Relaxed structures: P-6m2 ZrTe(10-11) on P6/mmm YSi2(11-20)

6 cells of ZrTe(10-11) on 4 of YSi2(11-20), with [11-2-3] along [1-102]; the film is strained by −0.6% and −2.2% in the plane and +0.7% along its normal. The learned potential PET-MAD placed the film on the substrate, for up to three pairs of terminations. DFT then relaxed up to 6 Å on each side of the interface, with the rest of the substrate held and the rest of the film rigid, and the same atoms of each slab alone.

The interface (48 Si, 30 Te, 24 Y and 30 Zr atoms), relaxed in r2SCAN+rVV10:
132
Lattice="7.9507 7.0437 0 -7.9507 7.0437 0 0 0 38.4" pbc="T T F"
Si -5.966 5.827 7.582
Si -1.991 5.827 7.582
Si 1.985 5.827 7.582
Si 5.96 5.827 7.582
Si -5.964 8.275 7.578
Si -1.989 8.275 7.578
Si 1.987 8.275 7.578
Si 5.962 8.275 7.578
Y -3.98 3.533 7.847
Y -0.005 3.533 7.847
Y 3.971 3.533 7.847
Y -0.005 10.577 7.847
Y -0.003 0.005 9.637
Y -3.978 7.049 9.637
Y -0.003 7.049 9.637
Y 3.972 7.049 9.637
Si -1.99 2.324 9.662
Si 1.985 2.324 9.662
Si -1.992 4.73 9.665
Si 1.983 4.73 9.665
Si -1.99 9.368 9.662
Si 1.985 9.368 9.662
Si -1.992 11.773 9.665
Si 1.983 11.773 9.665
Y -3.977 3.525 11.692
Y -0.002 3.525 11.692
Y 3.974 3.525 11.692
Si -5.96 5.884 11.683
Si -1.985 5.884 11.683
Si 1.991 5.884 11.683
Si 5.966 5.884 11.683
Si -5.964 8.21 11.681
Si -1.989 8.21 11.681
Si 1.986 8.21 11.681
Si 5.962 8.21 11.681
Y -0.002 10.569 11.692
Y 0.004 0.023 13.639
Y -3.996 7.068 13.613
Y -0.009 7.067 13.647
Si 1.99 2.311 13.7
Si -2.004 2.372 13.689
Si 1.987 4.623 13.66
Si -2.005 4.69 13.691
Y 3.976 7.078 13.662
Si 2.003 9.436 13.662
Si -1.994 11.681 13.657
Si 2.021 11.784 13.698
Si -1.987 9.326 13.776
Y 0.042 10.666 15.499
Y 3.992 3.578 15.638
Si 1.98 5.911 15.59
Si 5.996 5.917 15.645
Si -2.043 6.056 15.582
Y -0.009 3.512 15.676
Si 1.954 8.285 15.719
Si 5.923 8.261 15.72
Y 3.904 10.613 15.693
Si -5.977 5.92 15.75
Si -5.94 8.3 15.772
Si -1.902 8.525 16.075
Si -1.997 4.728 17.548
Y -0.047 6.831 17.485
Y 3.91 7.049 17.511
Y -3.915 7.081 17.46
Y -0.003 0.106 17.553
Si 2.023 4.728 17.585
Si -1.945 11.723 17.65
Si -2.14 2.35 17.845
Si 1.738 9.53 17.759
Si 2.186 2.409 17.976
Si 2.113 12.031 18.021
Si -0.652 9.65 18.11
Zr -3.397 4.706 19.932
Zr -0.701 11.707 20.069
Zr 1.916 4.729 20.212
Zr 0.55 8.499 20.207
Zr -4.897 8.437 20.284
Zr 5.817 8.414 20.299
Te -2.133 7.343 20.391
Te 3.215 7.316 20.533
Te -0.697 3.837 20.581
Te -7.468 7.287 20.592
Te -3.359 10.855 20.59
Te 1.986 10.891 20.734
Zr -0.745 5.853 22.645
Zr -2.05 9.316 22.649
Zr 0.594 2.304 22.691
Zr 4.568 5.822 22.682
Zr -6.042 5.859 22.724
Zr 3.282 9.316 22.705
Te -3.355 4.83 23.077
Te 1.928 4.829 23.146
Te 0.619 8.346 23.133
Te -0.72 11.85 23.111
Te 5.919 8.337 23.172
Te -4.683 8.351 23.16
Zr -2.007 3.32 25.216
Zr 3.293 3.32 25.216
Zr -3.332 6.842 25.216
Zr 1.968 6.842 25.216
Zr 7.269 6.842 25.216
Zr 0.643 10.364 25.216
Te 0.65 2.315 25.638
Te -5.975 5.837 25.638
Te -0.675 5.837 25.638
Te 4.625 5.837 25.638
Te -2 9.358 25.638
Te 3.3 9.358 25.638
Zr -4.629 4.335 27.803
Zr 0.672 4.335 27.803
Zr -5.954 7.857 27.803
Zr -0.653 7.857 27.803
Zr 4.647 7.857 27.803
Zr -1.979 11.379 27.803
Te -1.965 3.331 28.119
Te 3.336 3.331 28.119
Te -3.29 6.853 28.119
Te 2.011 6.853 28.119
Te 7.311 6.853 28.119
Te 0.686 10.375 28.119
Zr -0.425 1.904 30.05
Zr -1.75 5.426 30.05
Zr 3.55 5.426 30.05
Zr -3.075 8.948 30.05
Zr 2.225 8.948 30.05
Zr 0.9 12.47 30.05
Te -4.478 4.387 30.817
Te 0.822 4.387 30.817
Te -5.803 7.909 30.817
Te -0.503 7.909 30.817
Te 4.798 7.909 30.817
Te -1.828 11.431 30.817

The strained slab of P-6m2 ZrTe(10-11) alone (30 Te and 30 Zr atoms), relaxed in r2SCAN+rVV10:
60
Lattice="7.9507 7.0437 0 -7.9507 7.0437 0 0 0 24" pbc="T T F"
Te -1.036 3.701 6.721
Te -7.661 7.222 6.721
Te -2.361 7.223 6.72
Te 2.94 7.223 6.722
Te -3.686 10.745 6.722
Te 1.614 10.744 6.722
Zr -3.719 4.702 6.96
Zr 1.581 4.702 6.96
Zr -5.044 8.223 6.96
Zr 0.257 8.223 6.96
Zr 5.558 8.223 6.96
Zr -1.068 11.745 6.96
Zr 0.554 2.295 9.011
Zr -6.071 5.817 9.011
Zr -0.771 5.817 9.011
Zr 4.529 5.817 9.011
Zr -2.096 9.339 9.011
Zr 3.204 9.339 9.012
Te -3.394 4.814 9.688
Te 1.907 4.814 9.688
Te -4.719 8.336 9.688
Te 0.582 8.336 9.688
Te 5.882 8.336 9.688
Te -0.744 11.858 9.688
Zr -2.021 3.325 11.707
Zr 3.279 3.325 11.707
Zr -3.347 6.847 11.707
Zr 1.954 6.847 11.707
Zr 7.254 6.847 11.707
Zr 0.629 10.369 11.707
Te 0.636 2.319 12.129
Te -5.99 5.841 12.129
Te -0.689 5.841 12.129
Te 4.611 5.841 12.129
Te -2.014 9.363 12.129
Te 3.286 9.363 12.129
Zr -4.643 4.34 14.294
Zr 0.657 4.34 14.294
Zr -5.968 7.862 14.294
Zr -0.668 7.862 14.294
Zr 4.633 7.862 14.294
Zr -1.993 11.384 14.294
Te -1.979 3.336 14.61
Te 3.322 3.336 14.61
Te -3.304 6.858 14.61
Te 1.996 6.858 14.61
Te 7.297 6.858 14.61
Te 0.671 10.38 14.61
Zr -0.439 1.909 16.541
Zr -1.764 5.431 16.541
Zr 3.536 5.431 16.541
Zr -3.09 8.952 16.541
Zr 2.211 8.952 16.541
Zr 0.886 12.474 16.541
Te -4.492 4.391 17.309
Te 0.808 4.391 17.309
Te -5.817 7.913 17.309
Te -0.517 7.913 17.309
Te 4.784 7.913 17.309
Te -1.842 11.435 17.309
